Relaxed structures: Imma BaAg2(112) on P212121 Ag2SiO3(011)

2 cells of BaAg2(112) on 2 of Ag2SiO3(011), with [1-10] along [100]; the film is strained by +3.3% and −3.8% in the plane and +0.6% along its normal. The learned potential PET-MAD placed the film on the substrate, for up to three pairs of terminations. DFT then relaxed up to 6 Å on each side of the interface, with the rest of the substrate held and the rest of the film rigid, and the same atoms of each slab alone.

The interface (96 Ag, 16 Ba, 96 O and 32 Si atoms), relaxed in r2SCAN+rVV10:
240
Lattice="-9.102 0 0 -4.551 -12.1664 0 0 0 50.4" pbc="T T F"
Ag -6.622 -1.535 7.589
Ag -2.071 -1.535 7.589
Ag -6.882 -5.935 7.801
Ag -2.331 -5.935 7.801
O -4.994 -0.228 8.231
O -0.443 -0.228 8.231
O -9.043 -5.898 8.259
O -4.492 -5.898 8.259
O -8.28 -2.561 8.531
O -3.729 -2.561 8.531
Ag -10.924 -10.86 8.846
Ag -6.373 -10.86 8.846
Si -8.919 -1.281 9.293
Si -4.368 -1.281 9.293
O -10.512 -7.611 9.511
O -5.961 -7.611 9.511
Ag -6.955 -3.906 9.632
Ag -2.404 -3.906 9.632
O -12.324 -9.507 9.7
O -7.773 -9.507 9.7
Si -9.424 -6.4 9.744
Si -4.873 -6.4 9.744
O -7.795 -0.523 10.231
O -3.244 -0.523 10.231
O -5.507 -1.834 10.361
O -0.956 -1.834 10.361
Si -11.667 -8.261 10.477
Si -7.116 -8.261 10.477
O -8.22 -7.037 10.658
O -3.669 -7.037 10.658
O -10.092 -5.222 10.682
O -5.541 -5.222 10.682
Ag -9.234 -10.443 11.048
Ag -4.683 -10.443 11.048
Si -6.669 -1.105 11.286
Si -2.118 -1.105 11.286
Ag -8.764 -3.747 11.748
Ag -4.213 -3.747 11.748
O -11.078 -8.646 11.924
O -6.527 -8.646 11.924
O -10.521 -12.016 12.041
O -5.97 -12.016 12.041
O -7.324 -2.177 12.275
O -2.773 -2.177 12.275
Ag -6.777 -5.661 12.574
Ag -2.226 -5.661 12.574
Ag -11.824 -10.623 13.104
Ag -7.273 -10.623 13.104
Ag -9.548 -7.766 13.107
Ag -4.997 -7.766 13.107
Ag -9.004 -0.685 13.483
Ag -4.453 -0.685 13.483
O -9.516 -4.149 13.953
O -4.965 -4.149 13.953
O -8.174 -6.45 14.206
O -3.623 -6.45 14.206
O -8.688 -9.64 14.369
O -4.137 -9.64 14.369
Ag -6.38 -2.626 14.449
Ag -1.829 -2.626 14.449
Si -8.871 -5.198 14.979
Si -4.32 -5.198 14.979
O -10.477 -11.378 15.322
O -5.926 -11.378 15.322
Ag -11.476 -8.018 15.26
Ag -6.925 -8.018 15.26
O -7.754 -1.147 15.315
O -3.203 -1.147 15.315
Si -9.333 -10.25 15.703
Si -4.782 -10.25 15.703
O -7.727 -4.458 15.911
O -3.176 -4.458 15.911
O -10.002 -5.789 16.024
O -5.451 -5.789 16.024
Si -11.609 -12.163 16.232
Si -7.058 -12.163 16.232
O -12.753 -11.035 16.613
O -8.202 -11.035 16.613
O -10.03 -9.1 16.62
O -5.479 -9.1 16.62
Ag -9.2 -2.229 16.675
Ag -4.649 -2.229 16.675
Si -6.595 -5.048 16.956
Si -2.044 -5.048 16.956
Ag -8.656 -7.62 17.486
Ag -4.105 -7.62 17.486
O -6.412 -0.606 17.566
O -1.861 -0.606 17.566
O -10.45 -3.796 17.729
O -5.899 -3.796 17.729
O -7.241 -6.098 17.982
O -2.69 -6.098 17.982
Ag -11.279 -9.562 18.452
Ag -6.728 -9.562 18.452
Ag -9.548 -11.79 18.831
Ag -4.997 -11.79 18.831
Ag -7.273 -2.481 18.828
Ag -2.722 -2.481 18.828
Ag -9.004 -4.71 19.208
Ag -4.453 -4.71 19.208
O -9.516 -8.173 19.677
O -4.965 -8.173 19.677
O -12.725 -10.475 19.93
O -8.174 -10.475 19.93
O -8.688 -1.499 20.093
O -4.137 -1.499 20.093
Ag -10.931 -6.651 20.173
Ag -6.38 -6.651 20.173
Si -8.871 -9.223 20.703
Si -4.32 -9.223 20.703
Ag -11.476 -12.042 20.985
Ag -6.925 -12.042 20.985
O -7.754 -5.172 21.039
O -3.203 -5.172 21.039
O -5.926 -3.236 21.046
O -1.375 -3.236 21.046
Si -9.333 -2.109 21.428
Si -4.782 -2.109 21.428
O -7.727 -8.482 21.635
O -3.176 -8.482 21.635
O -10.002 -9.814 21.749
O -5.451 -9.814 21.749
Si -7.058 -4.021 21.956
Si -2.507 -4.021 21.956
O -8.202 -2.893 22.337
O -3.651 -2.893 22.337
O -5.479 -0.958 22.344
O -0.928 -0.958 22.344
Ag -9.2 -6.254 22.399
Ag -4.649 -6.254 22.399
Si -11.146 -9.073 22.681
Si -6.595 -9.073 22.681
Ag -13.207 -11.645 23.21
Ag -8.656 -11.645 23.21
O -6.412 -4.631 23.291
O -1.861 -4.631 23.291
O -10.45 -7.821 23.454
O -5.899 -7.821 23.454
O -11.792 -10.123 23.706
O -7.241 -10.123 23.706
Ag -6.728 -1.42 24.176
Ag -2.177 -1.42 24.176
Ag -7.273 -6.505 24.553
Ag -2.722 -6.505 24.553
Ag -9.548 -3.649 24.555
Ag -4.997 -3.649 24.555
Ag -9.049 -8.752 24.932
Ag -4.409 -8.768 24.945
O -5.012 -0.091 25.429
O -4.655 -12.03 25.564
O -3.588 -2.39 25.621
O -4.301 -5.637 25.71
O -8.14 -2.298 25.726
Ag -6.336 -10.702 25.817
O -8.82 -5.622 25.774
Ag -11.02 -10.689 25.935
Si -4.284 -1.139 26.398
Ag -6.937 -3.901 26.614
Si -8.684 -0.999 26.553
O -6.074 -7.396 26.716
Ag -2.407 -3.947 26.674
O -7.894 -9.33 26.785
O -10.631 -7.283 26.816
O -12.408 -9.26 26.94
Si -4.951 -6.216 27.045
Si -9.453 -6.176 27.138
O -3.052 -0.372 27.185
O -5.293 -1.736 27.548
O -0.749 -1.574 27.569
O -7.531 -0.383 27.572
Si -7.211 -8.152 27.654
Si -11.771 -8.012 27.768
Ag -9.112 -10.657 28.02
O -8.311 -6.965 28.044
O -3.859 -6.909 28.046
O -5.67 -5.073 27.96
O -10.093 -4.973 28.037
Ag -4.872 -10.241 28.274
Si -2.025 -0.919 28.365
Si -6.372 -1.004 28.561
Ag -8.702 -3.451 28.782
O -6.585 -8.565 29.074
Ag -4.01 -3.899 29.078
O -11.164 -8.385 29.19
O -6.205 -11.812 29.283
O -2.734 -2.048 29.255
O -10.142 -12.028 29.435
O -7.025 -2.163 29.488
Ba -6.572 -6.231 30.103
Ag -10.708 -4.844 30.415
Ag -4.621 -11.584 30.938
Ba -10.093 -9.506 30.924
Ag -3.293 -6.989 30.978
Ba -3.689 -0.869 31.214
Ag -6.65 -9.71 31.308
Ag -4.139 -4.359 31.762
Ba -7.579 -2.693 31.782
Ag -9.145 -5.918 32.407
Ag -4.163 -9.184 32.527
Ag -11.699 -11.701 32.685
Ag -1.641 -3.382 32.735
Ag -6.545 -7.581 33.153
Ag -7.905 -10.037 33.791
Ag -5.53 -3.996 34.097
Ba -3.085 -6.224 34.181
Ba -5.396 -12.114 34.291
Ag -8.867 -7.495 34.628
Ag -6.35 -1.321 34.622
Ag -3.034 -2.714 35.033
Ag -5.123 -8.863 35.216
Ba -11.029 -10.095 35.416
Ba -8.799 -4.072 35.412
Ag -4 -0.075 35.528
Ag -6.353 -6.274 35.606
Ag -10.16 -6.991 37.049
Ag -7.884 -0.908 37.049
Ba -7.712 -9.195 37.348
Ba -5.436 -3.112 37.348
Ag -4.478 -10.52 37.523
Ag -2.203 -4.437 37.523
Ag -9.85 -11.888 38.186
Ba -4.342 -7.168 38.218
Ag -7.574 -5.804 38.186
Ba -2.067 -1.085 38.218
Ag -10.934 -9.334 38.662
Ag -8.659 -3.25 38.662
Ag -5.815 -10.049 40.057
Ag -3.54 -3.966 40.057
Ag -6.842 -7.454 40.379
Ba -10.149 -6.179 40.394
Ag -4.567 -1.371 40.379
Ba -7.874 -0.096 40.394
Ag -3.363 -8.853 40.947
Ag -1.088 -2.77 40.947
Ba -9.003 -10.062 41.449
Ag -4.403 -6.329 41.361
Ba -6.728 -3.978 41.449
Ag -2.127 -0.246 41.361
Ag -7.888 -6.95 42.843
Ag -5.612 -0.867 42.843

The strained slab of Imma BaAg2(112) alone (32 Ag and 16 Ba atoms), relaxed in r2SCAN+rVV10:
48
Lattice="-9.102 0 0 -4.551 -12.1664 0 0 0 25.6" pbc="T T F"
Ba -9.931 -8.97 7.095
Ba -7.653 -2.884 7.096
Ag -6.48 -10.385 7.284
Ag -4.202 -4.303 7.285
Ag -11.633 -11.794 8.006
Ba -6.287 -7.057 7.967
Ag -9.36 -5.71 8.004
Ba -4.008 -0.973 7.965
Ag -3.984 -9.456 8.338
Ag -1.707 -3.369 8.338
Ag -7.864 -10.045 9.669
Ag -5.588 -3.961 9.669
Ba -3.015 -6.142 9.961
Ba -0.739 -0.059 9.961
Ag -8.876 -7.466 10.166
Ag -6.599 -1.383 10.168
Ag -5.21 -8.84 10.806
Ag -2.935 -2.757 10.806
Ba -11.053 -10.164 11.029
Ba -8.777 -4.081 11.028
Ag -6.338 -6.28 11.252
Ag -4.062 -0.197 11.251
Ag -10.179 -6.988 12.676
Ag -7.904 -0.905 12.676
Ba -7.731 -9.192 12.975
Ba -5.455 -3.109 12.975
Ag -4.497 -10.517 13.15
Ag -2.222 -4.434 13.15
Ag -9.869 -11.884 13.814
Ba -4.362 -7.165 13.845
Ag -7.593 -5.801 13.814
Ba -2.086 -1.082 13.845
Ag -10.953 -9.33 14.289
Ag -8.678 -3.247 14.289
Ag -5.835 -10.046 15.684
Ag -3.559 -3.963 15.684
Ag -6.862 -7.451 16.006
Ba -10.169 -6.176 16.021
Ag -4.586 -1.368 16.006
Ba -7.893 -0.093 16.021
Ag -3.382 -8.85 16.574
Ag -1.107 -2.767 16.574
Ag -4.422 -6.326 16.988
Ag -2.146 -0.242 16.988
Ba -9.023 -10.059 17.076
Ba -6.747 -3.975 17.076
Ag -7.907 -6.947 18.47
Ag -5.632 -0.863 18.47

The interface (96 Ag, 16 Ba, 96 O and 32 Si atoms), relaxed in r2SCAN+rVV10:
240
Lattice="-9.102 0 0 -4.551 -12.1664 0 0 0 48" pbc="T T F"
Ag -6.622 -1.535 6.823
Ag -2.071 -1.535 6.823
Ag -6.882 -5.935 7.035
Ag -2.331 -5.935 7.035
O -9.043 -5.898 7.493
O -4.492 -5.898 7.493
O -4.994 -0.228 7.466
O -0.443 -0.228 7.466
O -8.28 -2.561 7.765
O -3.729 -2.561 7.765
Ag -10.924 -10.86 8.08
Ag -6.373 -10.86 8.08
Si -8.919 -1.281 8.527
Si -4.368 -1.281 8.527
O -10.512 -7.611 8.745
O -5.961 -7.611 8.745
O -12.324 -9.507 8.934
O -7.773 -9.507 8.934
Ag -6.955 -3.906 8.866
Ag -2.404 -3.906 8.866
Si -9.424 -6.4 8.978
Si -4.873 -6.4 8.978
O -7.795 -0.523 9.466
O -3.244 -0.523 9.466
O -5.507 -1.834 9.596
O -0.956 -1.834 9.596
Si -11.667 -8.261 9.711
Si -7.116 -8.261 9.711
O -8.22 -7.037 9.892
O -3.669 -7.037 9.892
O -10.092 -5.222 9.916
O -5.541 -5.222 9.916
Ag -9.234 -10.443 10.282
Ag -4.683 -10.443 10.282
Si -6.669 -1.105 10.52
Si -2.118 -1.105 10.52
Ag -8.764 -3.747 10.982
Ag -4.213 -3.747 10.982
O -11.078 -8.646 11.158
O -6.527 -8.646 11.158
O -10.521 -12.016 11.275
O -5.97 -12.016 11.275
O -7.324 -2.177 11.509
O -2.773 -2.177 11.509
Ag -6.777 -5.661 11.808
Ag -2.226 -5.661 11.808
Ag -11.824 -10.623 12.338
Ag -7.273 -10.623 12.338
Ag -9.548 -7.766 12.341
Ag -4.997 -7.766 12.341
Ag -9.004 -0.685 12.717
Ag -4.453 -0.685 12.717
O -9.516 -4.149 13.187
O -4.965 -4.149 13.187
O -8.174 -6.45 13.44
O -3.623 -6.45 13.44
O -8.688 -9.64 13.603
O -4.137 -9.64 13.603
Ag -6.38 -2.626 13.683
Ag -1.829 -2.626 13.683
Si -8.871 -5.198 14.213
Si -4.32 -5.198 14.213
Ag -11.476 -8.018 14.495
Ag -6.925 -8.018 14.495
O -7.754 -1.147 14.549
O -3.203 -1.147 14.549
O -10.477 -11.378 14.556
O -5.926 -11.378 14.556
Si -9.333 -10.25 14.937
Si -4.782 -10.25 14.937
O -7.727 -4.458 15.145
O -3.176 -4.458 15.145
O -10.002 -5.789 15.259
O -5.451 -5.789 15.259
Si -11.609 -12.163 15.466
Si -7.058 -12.163 15.466
O -12.753 -11.035 15.847
O -8.202 -11.035 15.847
O -10.03 -9.1 15.854
O -5.479 -9.1 15.854
Ag -9.2 -2.229 15.909
Ag -4.649 -2.229 15.909
Si -6.595 -5.048 16.191
Si -2.044 -5.048 16.191
Ag -8.656 -7.62 16.72
Ag -4.105 -7.62 16.72
O -6.412 -0.606 16.801
O -1.861 -0.606 16.801
O -10.45 -3.796 16.963
O -5.899 -3.796 16.963
O -7.241 -6.098 17.216
O -2.69 -6.098 17.216
Ag -11.279 -9.562 17.686
Ag -6.728 -9.562 17.686
Ag -9.548 -11.79 18.065
Ag -4.997 -11.79 18.065
Ag -7.273 -2.481 18.062
Ag -2.722 -2.481 18.062
Ag -9.004 -4.71 18.442
Ag -4.453 -4.71 18.442
O -9.516 -8.173 18.911
O -4.965 -8.173 18.911
O -12.725 -10.475 19.164
O -8.174 -10.475 19.164
O -8.688 -1.499 19.327
O -4.137 -1.499 19.327
Ag -10.931 -6.651 19.407
Ag -6.38 -6.651 19.407
Si -8.871 -9.223 19.937
Si -4.32 -9.223 19.937
Ag -11.476 -12.042 20.219
Ag -6.925 -12.042 20.219
O -7.754 -5.172 20.273
O -3.203 -5.172 20.273
O -5.926 -3.236 20.28
O -1.375 -3.236 20.28
Si -9.333 -2.109 20.662
Si -4.782 -2.109 20.662
O -7.727 -8.482 20.869
O -3.176 -8.482 20.869
O -10.002 -9.814 20.983
O -5.451 -9.814 20.983
Si -7.058 -4.021 21.19
Si -2.507 -4.021 21.19
Ag -9.2 -6.254 21.633
Ag -4.649 -6.254 21.633
O -8.202 -2.893 21.572
O -3.651 -2.893 21.572
O -5.479 -0.958 21.578
O -0.928 -0.958 21.578
Si -11.146 -9.073 21.915
Si -6.595 -9.073 21.915
Ag -13.207 -11.645 22.444
Ag -8.656 -11.645 22.444
O -6.412 -4.631 22.525
O -1.861 -4.631 22.525
O -10.45 -7.821 22.688
O -5.899 -7.821 22.688
O -11.792 -10.123 22.941
O -7.241 -10.123 22.941
Ag -6.728 -1.42 23.41
Ag -2.177 -1.42 23.41
Ag -7.273 -6.505 23.787
Ag -2.722 -6.505 23.787
Ag -9.548 -3.649 23.789
Ag -4.997 -3.649 23.789
Ag -4.439 -8.694 24.157
Ag -9.052 -8.578 24.419
O -5.127 -12.11 24.616
O -9.607 -12.153 24.689
O -8.256 -2.279 24.819
Ag -7.155 -10.789 25.009
O -4.193 -5.569 24.963
O -3.724 -2.291 24.996
O -8.635 -5.557 25.122
Ag -10.908 -10.557 25.267
Si -8.982 -1.031 25.568
Si -4.423 -1.025 25.741
Ag -2.365 -3.945 25.833
Ag -6.989 -3.817 25.883
O -12.273 -9.038 26.044
O -5.964 -7.199 26.114
O -10.382 -7.237 26.194
O -7.858 -9.091 26.405
Si -4.812 -6.043 26.374
Ag -5 -10.258 26.487
Si -9.269 -6.052 26.519
O -7.82 -0.284 26.459
O -0.988 -1.638 26.631
O -3.267 -0.24 26.637
O -5.524 -1.511 26.862
Si -11.645 -7.883 27.019
O -5.442 -4.762 27.149
Si -7.021 -7.924 27.176
O -3.65 -6.719 27.313
O -10.024 -4.853 27.278
O -8.136 -6.728 27.527
Si -6.838 -0.873 27.642
Si -2.001 -0.728 27.57
Ag -9.369 -10.133 27.86
Ag -3.991 -3.349 28.022
O -5.761 -11.636 28.181
O -11.207 -8.529 28.427
O -7.557 -2.094 28.435
O -6.19 -8.429 28.462
O -11.046 -11.764 28.577
O -2.532 -1.779 28.692
Ba -9.693 -3.391 29.221
Ag -6.412 -3.948 29.287
Ba -3.944 -10.06 29.414
Ag -9.703 -7.627 29.866
Ag -7.505 -9.553 29.953
Ag -9.308 -11.665 30.341
Ag -7.274 -6.44 30.253
Ag -4.584 -5.542 30.392
Ag -2.121 -0.061 30.483
Ag -4.262 -2.484 30.626
Ag -6.806 -1.221 30.593
Ag -2.727 -7.211 31.768
Ag -9.402 -5.807 32.12
Ag -9.15 -1.009 32.054
Ag -5.794 -10.566 32.444
Ag -3.112 -4.454 32.399
Ba -6.729 -3.575 32.601
Ba -9.207 -9.262 32.654
Ag -11.176 -12.057 32.996
Ba -5.777 -7.262 33.152
Ba -3.386 -1.062 33.338
Ag -12.439 -9.491 33.454
Ag -9.964 -3.326 33.524
Ag -6.96 -10.101 34.986
Ag -4.582 -4.053 34.984
Ba -11.292 -6.281 35.125
Ba -9.062 -0.13 35.262
Ag -5.879 -1.489 35.46
Ag -8.058 -7.556 35.568
Ag -4.389 -8.931 36.107
Ag -2.114 -2.848 36.107
Ba -10.284 -10.264 36.242
Ba -8.008 -4.181 36.242
Ag -5.517 -6.364 36.541
Ag -3.241 -0.281 36.541
Ag -9.396 -7.047 37.964
Ag -7.121 -0.964 37.964
Ba -6.972 -9.303 38.26
Ba -4.697 -3.219 38.26
Ag -12.782 -10.565 38.42
Ag -10.507 -4.482 38.42
Ag -9.118 -11.952 38.981
Ag -6.843 -5.868 38.981
Ba -3.602 -7.201 39.24
Ba -1.327 -1.118 39.24
Ag -10.174 -9.354 39.483
Ag -7.898 -3.27 39.483
Ag -5.022 -10.083 40.836
Ag -2.747 -4 40.836
Ag -6.316 -7.674 41.105
Ag -4.041 -1.591 41.105
Ba -11.486 -12.142 41.184
Ba -9.21 -6.058 41.184

The strained slab of Imma BaAg2(112) alone (32 Ag and 16 Ba atoms), relaxed in r2SCAN+rVV10:
48
Lattice="-9.102 0 0 -4.551 -12.1664 0 0 0 24" pbc="T T F"
Ba -12.477 -10.44 6.564
Ba -10.203 -4.364 6.563
Ag -6.28 -8.822 6.665
Ag -4.005 -2.738 6.663
Ag -7.543 -6.393 6.922
Ag -5.269 -0.31 6.92
Ag -11.484 -7.124 8.28
Ag -9.206 -1.038 8.28
Ba -8.956 -9.274 8.52
Ba -6.681 -3.191 8.519
Ag -5.706 -10.611 8.787
Ag -3.433 -4.529 8.785
Ag -11.15 -12.009 9.329
Ag -8.874 -5.926 9.331
Ba -5.566 -7.194 9.474
Ba -3.291 -1.11 9.472
Ag -12.27 -9.451 9.8
Ag -9.994 -3.367 9.798
Ag -7.022 -10.107 11.211
Ag -4.747 -4.024 11.21
Ba -11.365 -6.226 11.535
Ba -9.089 -0.144 11.535
Ag -8.151 -7.545 11.66
Ag -5.875 -1.461 11.659
Ag -4.401 -8.938 12.34
Ag -2.126 -2.854 12.34
Ba -10.296 -10.27 12.476
Ba -8.02 -4.187 12.476
Ag -5.529 -6.37 12.775
Ag -3.253 -0.287 12.775
Ag -9.408 -7.053 14.197
Ag -7.133 -0.97 14.197
Ba -6.984 -9.309 14.493
Ba -4.709 -3.226 14.493
Ag -12.794 -10.572 14.654
Ag -10.519 -4.488 14.654
Ag -9.13 -11.958 15.215
Ag -6.855 -5.875 15.215
Ba -3.614 -7.208 15.473
Ba -1.339 -1.125 15.473
Ag -10.186 -9.36 15.716
Ag -7.91 -3.277 15.716
Ag -5.034 -10.089 17.069
Ag -2.759 -4.006 17.069
Ag -6.328 -7.68 17.339
Ag -4.053 -1.597 17.339
Ba -11.498 -12.148 17.418
Ba -9.222 -6.065 17.418

The interface (96 Ag, 16 Ba, 96 O and 32 Si atoms), relaxed in r2SCAN+rVV10:
240
Lattice="-9.102 0 0 -4.551 -12.1664 0 0 0 50.4" pbc="T T F"
Ag -6.573 -1.384 7.602
Ag -2.022 -1.384 7.602
Ag -9.779 -3.942 7.789
Ag -5.228 -3.942 7.789
O -4.926 -0.116 8.229
O -0.375 -0.116 8.229
O -8.221 -2.433 8.462
O -3.67 -2.433 8.462
O -8.736 -5.638 8.671
O -4.185 -5.638 8.671
Ag -10.848 -10.751 8.835
Ag -6.297 -10.751 8.835
Si -8.881 -1.184 9.299
Si -4.33 -1.184 9.299
O -10.513 -7.44 9.583
O -5.962 -7.44 9.583
O -12.264 -9.444 9.67
O -7.713 -9.444 9.67
Ag -7.147 -4.273 9.689
Ag -2.596 -4.273 9.689
Si -9.381 -6.336 9.964
Si -4.83 -6.336 9.964
O -7.749 -0.482 10.247
O -3.198 -0.482 10.247
O -5.479 -1.794 10.311
O -0.928 -1.794 10.311
Si -11.613 -8.226 10.503
Si -7.062 -8.226 10.503
O -8.235 -7.112 10.865
O -3.684 -7.112 10.865
O -10.045 -5.196 10.96
O -5.494 -5.196 10.96
Ag -9.193 -10.349 11.07
Ag -4.641 -10.349 11.07
Si -6.614 -1.08 11.291
Si -2.063 -1.08 11.291
Ag -8.735 -3.662 11.843
Ag -4.184 -3.662 11.843
O -10.966 -8.739 11.899
O -6.415 -8.739 11.899
O -10.473 -12 12.065
O -5.922 -12 12.065
O -7.255 -2.155 12.282
O -2.704 -2.155 12.282
Ag -6.797 -5.659 12.699
Ag -2.245 -5.659 12.699
Ag -11.824 -10.623 13.162
Ag -7.273 -10.623 13.162
Ag -9.548 -7.766 13.165
Ag -4.997 -7.766 13.165
Ag -9.004 -0.685 13.542
Ag -4.453 -0.685 13.542
O -9.516 -4.149 14.011
O -4.965 -4.149 14.011
O -8.174 -6.45 14.264
O -3.623 -6.45 14.264
O -8.688 -9.64 14.427
O -4.137 -9.64 14.427
Ag -6.38 -2.626 14.507
Ag -1.829 -2.626 14.507
Si -8.871 -5.198 15.037
Si -4.32 -5.198 15.037
Ag -11.476 -8.018 15.319
Ag -6.925 -8.018 15.319
O -10.477 -11.378 15.38
O -5.926 -11.378 15.38
O -7.754 -1.147 15.373
O -3.203 -1.147 15.373
Si -9.333 -10.25 15.762
Si -4.782 -10.25 15.762
O -7.727 -4.458 15.969
O -3.176 -4.458 15.969
O -10.002 -5.789 16.083
O -5.451 -5.789 16.083
Si -11.609 -12.163 16.29
Si -7.058 -12.163 16.29
O -12.753 -11.035 16.672
O -8.202 -11.035 16.672
O -10.03 -9.1 16.678
O -5.479 -9.1 16.678
Ag -9.2 -2.229 16.733
Ag -4.649 -2.229 16.733
Si -6.595 -5.048 17.015
Si -2.044 -5.048 17.015
Ag -8.656 -7.62 17.544
Ag -4.105 -7.62 17.544
O -6.412 -0.606 17.625
O -1.861 -0.606 17.625
O -10.45 -3.796 17.788
O -5.899 -3.796 17.788
O -7.241 -6.098 18.041
O -2.69 -6.098 18.041
Ag -11.279 -9.562 18.51
Ag -6.728 -9.562 18.51
Ag -9.548 -11.79 18.889
Ag -4.997 -11.79 18.889
Ag -7.273 -2.481 18.887
Ag -2.722 -2.481 18.887
Ag -9.004 -4.71 19.266
Ag -4.453 -4.71 19.266
O -9.516 -8.173 19.736
O -4.965 -8.173 19.736
O -12.725 -10.475 19.988
O -8.174 -10.475 19.988
Ag -10.931 -6.651 20.232
Ag -6.38 -6.651 20.232
O -8.688 -1.499 20.151
O -4.137 -1.499 20.151
Si -8.871 -9.223 20.761
Si -4.32 -9.223 20.761
Ag -11.476 -12.042 21.043
Ag -6.925 -12.042 21.043
O -7.754 -5.172 21.098
O -3.203 -5.172 21.098
O -5.926 -3.236 21.105
O -1.375 -3.236 21.105
Si -9.333 -2.109 21.486
Si -4.782 -2.109 21.486
O -7.727 -8.482 21.693
O -3.176 -8.482 21.693
O -10.002 -9.814 21.807
O -5.451 -9.814 21.807
Si -7.058 -4.021 22.014
Si -2.507 -4.021 22.014
O -8.202 -2.893 22.396
O -3.651 -2.893 22.396
O -5.479 -0.958 22.403
O -0.928 -0.958 22.403
Ag -9.2 -6.254 22.457
Ag -4.649 -6.254 22.457
Si -11.146 -9.073 22.739
Si -6.595 -9.073 22.739
Ag -13.207 -11.645 23.269
Ag -8.656 -11.645 23.269
O -6.412 -4.631 23.349
O -1.861 -4.631 23.349
O -10.45 -7.821 23.512
O -5.899 -7.821 23.512
O -11.792 -10.123 23.765
O -7.241 -10.123 23.765
Ag -6.728 -1.42 24.234
Ag -2.177 -1.42 24.234
Ag -7.273 -6.505 24.611
Ag -2.722 -6.505 24.611
Ag -9.548 -3.649 24.614
Ag -4.997 -3.649 24.614
Ag -8.901 -8.793 24.974
Ag -4.43 -8.865 25.074
O -5.049 -12.155 25.359
Ag -10.641 -11 25.536
O -4.276 -5.537 25.7
O -8.199 -2.303 25.655
O -3.499 -2.435 25.781
O -8.688 -5.496 25.897
O -8.726 -12.015 26.074
Ag -6.494 -10.726 26.058
Si -8.875 -1.001 26.359
O -10.372 -7.436 26.698
O -5.998 -7.292 26.742
Ag -6.812 -4.002 26.69
Ag -2.404 -4.028 26.828
Si -4.082 -1.292 26.789
O -12.095 -9.44 26.914
O -7.758 -9.232 27.05
Si -4.837 -6.146 27.06
Si -9.373 -6.202 27.152
O -7.648 -0.246 27.154
O -5.565 -1.817 27.271
O -0.799 -1.506 27.527
Si -11.531 -8.125 27.653
Si -7.045 -7.993 27.803
O -3.636 -7.013 27.772
Ag -4.53 -10.403 28.129
O -8.239 -6.892 28.131
Ag -9.073 -10.555 28.216
O -10.192 -5.23 28.167
O -5.38 -5.131 28.183
O -3.245 -1.245 28.203
Si -6.63 -0.998 28.215
Ag -8.88 -3.564 28.466
Si -1.735 -0.947 28.766
O -10.479 -11.994 29.061
O -6.087 -11.539 29.081
O -7.391 -2.11 29.109
O -6.365 -8.256 29.23
O -11.05 -8.249 29.194
Ag -5.155 -3.744 30.068
O -1.424 -1.813 30.098
Ba -4.386 -7.035 30.201
Ag -11.634 -10.3 30.302
Ag -7.296 -10.037 30.435
Ba -9.204 -7.026 30.566
Ag -5.71 -0.499 31.279
Ba -8.342 -2.513 31.373
Ag -2.639 -4.121 31.509
Ag -9.466 -9.992 32.015
Ba -2.495 -0.651 32.089
Ag -6.397 -5.243 32.307
Ag -13.036 -11.441 32.395
Ag -5.651 -9.076 32.488
Ag -4.979 -2.84 32.617
Ag -11.942 -8.915 32.683
Ag -10.228 -3.678 33.951
Ag -7.747 -9.841 34.09
Ba -3.562 -5.888 34.194
Ag -6.921 -7.169 34.274
Ba -10.387 -11.987 34.434
Ag -9.154 -1.076 34.501
Ag -10.279 -8.579 34.854
Ag -3.683 -2.517 35.09
Ba -6.965 -3.813 35.34
Ba -4.587 -9.843 35.418
Ag -9.335 -6.018 35.487
Ag -7.045 -12.13 35.598
Ag -5.532 -6.719 37.001
Ag -7.808 -0.636 37.001
Ba -7.981 -8.924 37.3
Ba -1.154 -2.84 37.3
Ag -11.214 -10.248 37.475
Ag -4.388 -4.165 37.475
Ag -5.843 -11.616 38.139
Ag -8.118 -5.533 38.139
Ba -11.35 -6.897 38.17
Ba -4.523 -0.813 38.17
Ag -4.758 -9.062 38.615
Ag -7.034 -2.979 38.615
Ag -9.877 -9.777 40.01
Ag -3.05 -3.694 40.01
Ba -12.369 -11.991 40.347
Ag -8.85 -7.183 40.331
Ba -5.543 -5.908 40.347
Ag -2.023 -1.099 40.331
Ag -3.227 -8.581 40.9
Ag -5.502 -2.498 40.9
Ag -9.014 -12.14 41.314
Ag -11.29 -6.057 41.314
Ba -6.689 -9.79 41.401
Ba -8.964 -3.707 41.401
Ag -7.804 -6.678 42.796
Ag -0.978 -0.595 42.796
